Relaxed crystal structures

La3Au3Sb4 (I-43d), relaxed in PBEsol:
{"group": "I-43d", "cell": {"a": 10.075}, "sites": [["La", "12a", 0.375, 0, 0.25], ["Au", "12b", 0.875, 0, 0.25], ["Sb", "16c", 0.0861, 0.0861, 0.0861]]}

Na3La5Sb6 (R3), relaxed in r2SCAN+rVV10:
{"group": "R3", "cell": {"a": 13.795, "c": 8.273}, "sites": [["La", "3a", 0, 0, 0.14], ["La", "3a", 0, 0, 0.6138], ["La", "9b", 0.3773, 0.252, 0.1077], ["Na", "9b", 0.2271, 0.9246, 0.2521], ["Sb", "9b", 0.8201, 0.0242, 0.3985], ["Sb", "9b", 0.1796, 0.4657, 0.5591]]}

La3HfSb5 (P-31m), relaxed in r2SCAN+rVV10:
{"group": "P-31m", "cell": {"a": 10.201, "c": 6.208}, "sites": [["La", "6k", 0.6386, 0, 0.2462], ["Hf", "1a", 0, 0, 0], ["Hf", "1b", 0, 0, 0.5], ["Sb", "6k", 0.2482, 0, 0.2514], ["Sb", "4h", "1/3", "2/3", 0.2352]]}

La3HfSb5 (P63/mcm), no spin, relaxed in r2SCAN+rVV10:
{"group": "P6_3/mcm", "cell": {"a": 9.621, "c": 6.355}, "sites": [["La", "6g", 0.3823, 0, 0.25], ["Hf", "2b", 0, 0, 0], ["Sb", "4d", "1/3", "2/3", 0], ["Sb", "6g", 0.7437, 0, 0.25]]}

La6Hg3Sb8 (C2), relaxed in r2SCAN+rVV10:
{"group": "I2", "cell": {"a": 9.726, "b": 10.182, "c": 10.288, "beta": 89.81}, "sites": [["La", "4c", 0.127, 0, 0.2579], ["La", "4c", 0.7806, 0.2309, 0.3986], ["La", "2a", 0, 0.3514, 0], ["La", "2b", 0.5, 0.1391, 0], ["Hg", "4c", 0.6308, -0.0066, 0.2526], ["Hg", "2a", 0, 0.862, 0], ["Sb", "4c", 0.8309, 0.0807, 0.0689], ["Sb", "4c", 0.6571, 0.4163, 0.0697], ["Sb", "4c", 0.0945, 0.3231, 0.3176], ["Sb", "4c", 0.411, 0.1707, 0.3176]]}
